Relaxed crystal structures

Co5Pt (R-3m), relaxed in r2SCAN:
{"group": "R-3m", "cell": {"a": 5.108, "c": 18.512}, "sites": [["Co", "3a", 0, 0, 0], ["Pt", "6c", 0, 0, 0.221], ["Co", "9e", 0.5, 0, 0], ["Co", "18h", 0.4949, 0.5051, 0.2245]]}

CoPt (Pmma), relaxed in r2SCAN:
{"group": "Pmma", "cell": {"a": 4.288, "b": 2.686, "c": 4.639}, "sites": [["Pt", "2f", 0.25, 0.5, 0.8212], ["Co", "2e", 0.25, 0, 0.3389]]}

Co2NiPt (P42/mmc), relaxed in r2SCAN:
{"group": "P4_2/mmc", "cell": {"a": 3.712, "c": 7.016}, "sites": [["Pt", "2e", 0, 0, 0.25], ["Co", "2f", 0.5, 0.5, 0.25], ["Ni", "2c", 0, 0.5, 0], ["Co", "2d", 0, 0.5, 0.5]]}
